Relaxed crystal structures

BeSnO3 (R-3c), relaxed in r2SCAN:
{"group": "R-3c", "cell": {"a": 4.895, "c": 14.585}, "sites": [["Be", "6a", 0, 0, 0.25], ["Sn", "6b", 0, 0, 0], ["O", "18e", 0.3166, 0, 0.25]]}
